Relaxed structures: P4/mmm BaNb7O9(001) on I4/mmm In(001)

5 cells of BaNb7O9(001) on 8 of In(001), with [2-10] along [110]; the film is strained by −0.2% and −0.2% in the plane and +0.2% along its normal. The learned potential PET-MAD placed the film on the substrate, for up to three pairs of terminations. DFT then relaxed up to 6 Å on each side of the interface, with the rest of the substrate held and the rest of the film rigid, and the same atoms of each slab alone.

The interface (5 Ba, 40 In, 35 Nb and 45 O atoms), relaxed in r2SCAN+rVV10:
125
Lattice="6.614 6.614 0 -6.614 6.614 0 0 0 35.84" pbc="T T F"
In -3.306 3.306 6.648
In 0.001 3.306 6.648
In -6.613 6.613 6.648
In -3.306 6.613 6.648
In 0.001 6.613 6.648
In 3.308 6.613 6.648
In -3.306 9.92 6.648
In 0.001 9.92 6.648
In -1.652 4.955 9.005
In 1.654 4.955 9.005
In -4.959 8.262 9.005
In -1.652 8.262 9.005
In 1.654 8.262 9.005
In 4.961 8.262 9.005
In -1.652 11.569 9.005
In 1.654 11.569 9.005
In 0 0 11.362
In -3.307 3.307 11.362
In 0 3.307 11.362
In 3.307 3.307 11.362
In -3.307 6.614 11.362
In 0 6.614 11.362
In 3.307 6.614 11.362
In 0 9.921 11.362
In -1.69 5.002 13.733
In 1.616 4.956 13.652
In -4.959 8.263 13.732
In -1.695 8.262 13.698
In 1.569 8.267 13.735
In -1.692 11.525 13.729
In 1.617 11.572 13.654
In 4.919 8.261 13.877
In 0.121 3.365 15.97
In -3.411 3.469 15.966
In 3.086 6.543 15.965
In 0.011 13.049 15.967
In -3.331 6.647 16.241
In -0.09 6.641 16.242
In -3.317 9.884 16.242
In -0.08 9.876 16.246
O 0.303 0.993 18.872
Nb 0.926 2.978 18.879
O -1.053 3.62 18.872
Nb -3.038 4.242 18.88
O 1.618 4.936 18.855
O -2.357 6.247 18.868
O 4.288 6.25 18.871
Nb 2.311 6.894 18.879
O 0.305 7.575 18.868
Nb -1.689 8.24 18.857
O -3.683 8.91 18.868
O 2.932 8.879 18.872
O -1.023 10.235 18.868
O 1.618 11.55 18.856
Nb -0.341 12.242 18.878
Nb 0.295 0.97 20.89
Nb -1.032 3.612 20.891
Nb 1.618 4.934 20.883
Nb -2.35 6.27 20.88
Nb 4.268 6.257 20.89
Nb 0.282 7.581 20.88
Nb -3.663 8.903 20.879
Nb 2.942 8.901 20.891
Nb -1.027 10.215 20.879
Nb 1.618 11.549 20.883
O 3.604 4.273 21.005
O -0.368 5.597 21.006
O -4.334 6.921 21.005
O 4.925 8.242 21.015
O 0.956 9.563 21.006
O 0.297 0.967 23.05
Nb 0.958 2.951 23.042
Nb -3.012 4.275 23.041
O 1.618 4.936 23.045
O -2.352 6.259 23.048
O 4.262 6.257 23.05
Nb 2.278 6.92 23.044
O 0.294 7.58 23.048
Nb -1.689 8.242 23.038
O -3.673 8.905 23.048
O 2.94 8.904 23.05
O -1.026 10.226 23.047
O 1.617 11.549 23.045
Nb -0.367 12.21 23.042
O -1.028 3.614 23.05
O 3.6 4.278 25.084
O -0.368 5.601 25.084
O -4.337 6.924 25.084
O 4.923 8.246 25.084
O 0.954 9.569 25.084
Nb 0.292 0.965 25.17
Nb -1.025 3.614 25.171
Nb 1.615 4.933 25.17
Nb -2.353 6.256 25.17
Nb 4.266 6.26 25.171
Nb 0.298 7.583 25.171
Nb -3.671 8.906 25.171
Nb 2.938 8.902 25.17
Nb -1.03 10.225 25.17
Nb 1.62 11.551 25.171
Nb 0.955 2.958 27.166
Nb -3.013 4.28 27.166
Nb 2.278 6.926 27.166
Nb -1.69 8.249 27.166
Nb -0.367 12.217 27.166
O 0.291 0.971 27.278
O -1.029 3.618 27.277
O 1.614 4.939 27.278
O -2.354 6.262 27.278
O 4.262 6.263 27.277
O 0.294 7.586 27.277
O -3.675 8.909 27.277
O 2.937 8.908 27.278
O -1.032 10.231 27.278
O 1.617 11.554 27.277
Ba 3.6 4.282 29.116
Ba -0.368 5.605 29.116
Ba -4.337 6.928 29.116
Ba 4.923 8.25 29.116
Ba 0.955 9.573 29.116
O 0.953 2.954 29.215
O -3.015 4.277 29.215
O 2.276 6.923 29.215
O -1.692 8.246 29.215
O -0.37 12.214 29.215

The strained slab of P4/mmm BaNb7O9(001) alone (5 Ba, 35 Nb and 45 O atoms), relaxed in r2SCAN+rVV10:
85
Lattice="6.614 6.614 0 -6.614 6.614 0 0 0 24" pbc="T T F"
O 0.302 0.963 6.838
O -1.021 3.608 6.837
O 1.625 4.931 6.837
O -2.343 6.253 6.837
O 4.27 6.253 6.837
O 0.301 7.576 6.837
O -3.667 8.9 6.837
O 2.948 8.899 6.838
O -1.021 10.222 6.838
O 1.624 11.545 6.837
Nb 0.963 2.947 6.942
Nb -3.005 4.27 6.941
Nb 2.286 6.915 6.941
Nb -1.682 8.238 6.941
Nb -0.359 12.207 6.941
Nb 0.302 0.962 8.864
Nb -1.021 3.608 8.863
Nb 1.625 4.932 8.863
Nb -2.344 6.254 8.863
Nb 4.27 6.254 8.863
Nb 0.302 7.576 8.863
Nb -3.666 8.899 8.863
Nb 2.948 8.899 8.863
Nb -1.021 10.222 8.863
Nb 1.625 11.545 8.863
O 3.609 4.27 8.997
O -0.36 5.592 8.997
O -4.328 6.915 8.997
O 4.932 8.238 8.997
O 0.963 9.561 8.997
O 0.302 0.963 11.029
Nb 0.963 2.947 11.04
O -1.021 3.608 11.03
Nb -3.005 4.27 11.039
O 1.625 4.931 11.029
O -2.344 6.254 11.029
O 4.27 6.253 11.03
Nb 2.286 6.916 11.039
O 0.302 7.576 11.03
Nb -1.682 8.238 11.039
O -3.667 8.899 11.03
O 2.947 8.9 11.029
O -1.021 10.223 11.029
O 1.624 11.544 11.03
Nb -0.36 12.207 11.039
O 3.607 4.273 13.068
O -0.361 5.596 13.068
O -4.33 6.919 13.068
O 4.93 8.242 13.068
O 0.962 9.564 13.068
Nb 0.3 0.96 13.154
Nb -1.018 3.61 13.154
Nb 1.622 4.929 13.154
Nb -2.346 6.252 13.154
Nb 4.273 6.255 13.154
Nb 0.305 7.578 13.154
Nb -3.664 8.901 13.154
Nb 2.945 8.897 13.154
Nb -1.023 10.22 13.154
Nb 1.628 11.546 13.154
Nb 0.963 2.953 15.15
Nb -3.006 4.276 15.15
Nb 2.285 6.921 15.15
Nb -1.683 8.244 15.15
Nb -0.36 12.212 15.15
O 0.298 0.966 15.262
O -1.022 3.613 15.261
O 1.621 4.935 15.262
O -2.347 6.258 15.262
O 4.269 6.258 15.261
O 0.301 7.581 15.261
O -3.667 8.904 15.261
O 2.944 8.903 15.262
O -1.024 10.226 15.262
O 1.624 11.55 15.261
Ba 3.607 4.277 17.1
Ba -0.361 5.6 17.1
Ba -4.33 6.923 17.1
Ba 4.93 8.246 17.1
Ba 0.962 9.568 17.1
O 0.96 2.95 17.199
O -3.008 4.272 17.199
O 2.283 6.918 17.199
O -1.685 8.241 17.199
O -0.363 12.209 17.199

The interface (5 Ba, 40 In, 35 Nb and 45 O atoms), relaxed in r2SCAN+rVV10:
125
Lattice="6.614 6.614 0 -6.614 6.614 0 0 0 38.4" pbc="T T F"
In -3.306 3.306 7.639
In 0.001 3.306 7.639
In -6.613 6.613 7.639
In -3.306 6.613 7.639
In 0.001 6.613 7.639
In 3.308 6.613 7.639
In -3.306 9.92 7.639
In 0.001 9.92 7.639
In -1.652 4.955 9.997
In 1.654 4.955 9.997
In -4.959 8.262 9.997
In -1.652 8.262 9.997
In 1.654 8.262 9.997
In 4.961 8.262 9.997
In -1.652 11.569 9.997
In 1.654 11.569 9.997
In 0 0 12.354
In -3.307 3.307 12.354
In 0 3.307 12.354
In 3.307 3.307 12.354
In -3.307 6.614 12.354
In 0 6.614 12.354
In 3.307 6.614 12.354
In 0 9.921 12.354
In -1.694 5.001 14.683
In 1.687 5.007 14.694
In 4.94 8.215 14.67
In -4.903 8.251 14.681
In 1.564 8.273 14.789
In -1.617 8.362 14.797
In -1.549 11.536 14.78
In 1.645 11.472 14.772
In -0.02 3.305 16.818
In -6.5 6.59 17.019
In -3.305 6.623 17.02
In 3.347 6.603 17.019
In 3.294 9.806 17.03
In 3.321 3.405 17.061
In -0.099 6.622 17.074
In 0.07 9.919 17.936
Ba -3.823 4.686 20.343
Ba 5.33 5.992 20.345
Ba 1.491 7.234 20.342
Ba -2.583 8.525 20.342
O 0.109 9.915 20.307
Ba 0.111 3.301 20.356
O 2.722 4.659 20.441
O -1.255 5.92 20.44
O -5.152 7.297 20.442
O 4.099 8.556 20.441
O -0.554 7.93 22.347
O 2.09 9.257 22.348
O -1.881 10.574 22.347
O 0.762 11.901 22.347
O -0.556 1.317 22.368
O 2.089 2.641 22.368
O -1.88 3.962 22.367
Nb 2.748 4.621 22.414
O 0.765 5.286 22.368
Nb -1.215 5.945 22.413
O -3.203 6.608 22.372
O 3.41 6.609 22.372
Nb -5.191 7.271 22.414
Nb 4.074 8.597 22.414
Nb 0.104 9.916 22.395
Nb -0.553 7.941 24.446
Nb 2.077 9.259 24.446
Nb -1.871 10.573 24.447
Nb 0.762 11.89 24.446
Nb -0.561 1.318 24.465
Nb 2.088 2.637 24.464
O 0.104 3.301 24.509
Nb -1.879 3.966 24.464
O -3.866 4.624 24.505
Nb 0.767 5.285 24.464
O 5.396 5.945 24.505
Nb -3.203 6.609 24.463
Nb 3.411 6.609 24.463
O 1.427 7.272 24.505
O -2.539 8.593 24.505
Nb 2.752 4.625 26.546
Nb -1.216 5.948 26.546
Nb -5.184 7.271 26.546
Nb 4.075 8.594 26.546
Nb 0.107 9.916 26.546
O -0.558 1.315 26.579
O 2.085 2.644 26.578
O -1.883 3.966 26.578
O 0.765 5.283 26.579
O -3.204 6.606 26.579
O 3.408 6.612 26.578
O -0.561 7.935 26.578
O 2.087 9.252 26.579
O -1.881 10.574 26.579
O 0.762 11.903 26.578
O 0.106 3.302 28.601
O -3.862 4.625 28.601
O 5.397 5.948 28.601
O 1.429 7.27 28.601
O -2.539 8.593 28.601
Nb -0.557 1.319 28.768
Nb 2.087 2.632 28.769
Nb -1.882 3.955 28.769
Nb 0.766 5.287 28.768
Nb -3.202 6.61 28.768
Nb 3.409 6.6 28.769
Nb -0.559 7.923 28.769
Nb 2.089 9.255 28.768
Nb -1.879 10.578 28.768
Nb 0.764 11.891 28.769
Nb 2.753 4.631 30.67
Nb -1.215 5.954 30.67
Nb -5.183 7.277 30.67
Nb 4.076 8.599 30.67
Nb 0.108 9.922 30.67
O -0.558 1.322 30.8
O 2.089 2.641 30.801
O -1.88 3.963 30.801
O 0.765 5.291 30.8
O -3.203 6.613 30.8
O 3.411 6.609 30.801
O -0.557 7.932 30.801
O 2.088 9.259 30.8
O -1.88 10.582 30.8
O 0.766 11.9 30.801

The strained slab of P4/mmm BaNb7O9(001) alone (5 Ba, 35 Nb and 45 O atoms), relaxed in r2SCAN+rVV10:
85
Lattice="6.614 6.614 0 -6.614 6.614 0 0 0 24" pbc="T T F"
O 2.751 4.624 6.779
O -1.218 5.947 6.779
O -5.186 7.27 6.779
O 4.073 8.593 6.779
O 0.105 9.916 6.779
Ba 0.102 3.303 6.915
Ba -3.866 4.626 6.915
Ba 5.393 5.949 6.915
Ba 1.425 7.272 6.915
Ba -2.543 8.594 6.915
O -0.557 1.319 8.756
O 2.088 2.641 8.756
O -1.881 3.964 8.756
Nb 2.749 4.625 8.831
O 0.765 5.287 8.756
Nb -1.219 5.948 8.831
O -3.203 6.61 8.756
O 3.41 6.61 8.756
Nb -5.188 7.271 8.831
O -0.558 7.933 8.756
Nb 4.072 8.594 8.831
O 2.088 9.256 8.756
Nb 0.104 9.917 8.831
O -1.88 10.578 8.756
O 0.765 11.901 8.756
Nb -0.558 1.318 10.864
Nb 2.088 2.64 10.864
O 0.104 3.302 10.911
Nb -1.881 3.963 10.864
O -3.865 4.625 10.911
Nb 0.765 5.287 10.864
O 5.395 5.948 10.911
Nb -3.204 6.609 10.864
Nb 3.411 6.609 10.864
O 1.426 7.271 10.911
Nb -0.558 7.932 10.864
O -2.542 8.594 10.911
Nb 2.087 9.255 10.864
Nb -1.881 10.578 10.864
Nb 0.765 11.9 10.864
Nb 2.752 4.626 12.948
Nb -1.217 5.949 12.948
Nb -5.185 7.272 12.948
Nb 4.075 8.595 12.948
Nb 0.106 9.917 12.948
O -0.559 1.316 12.981
O 2.084 2.645 12.98
O -1.884 3.967 12.98
O 0.764 5.284 12.981
O -3.204 6.607 12.981
O 3.407 6.613 12.98
O -0.561 7.936 12.98
O 2.087 9.253 12.981
O -1.881 10.576 12.981
O 0.762 11.904 12.98
O 0.106 3.303 15.003
O -3.863 4.626 15.003
O 5.397 5.949 15.003
O 1.428 7.272 15.003
O -2.54 8.594 15.003
Nb -0.557 1.32 15.17
Nb 2.086 2.633 15.171
Nb -1.882 3.956 15.171
Nb 0.766 5.288 15.17
Nb -3.203 6.611 15.17
Nb 3.409 6.601 15.171
Nb -0.559 7.924 15.171
Nb 2.088 9.257 15.17
Nb -1.88 10.579 15.17
Nb 0.763 11.893 15.171
Nb 2.753 4.632 17.072
Nb -1.215 5.955 17.072
Nb -5.184 7.278 17.072
Nb 4.076 8.601 17.072
Nb 0.107 9.923 17.072
O -0.558 1.323 17.202
O 2.088 2.642 17.202
O -1.88 3.965 17.202
O 0.765 5.292 17.202
O -3.204 6.615 17.202
O 3.411 6.61 17.202
O -0.558 7.933 17.202
O 2.087 9.26 17.202
O -1.881 10.583 17.202
O 0.765 11.901 17.202
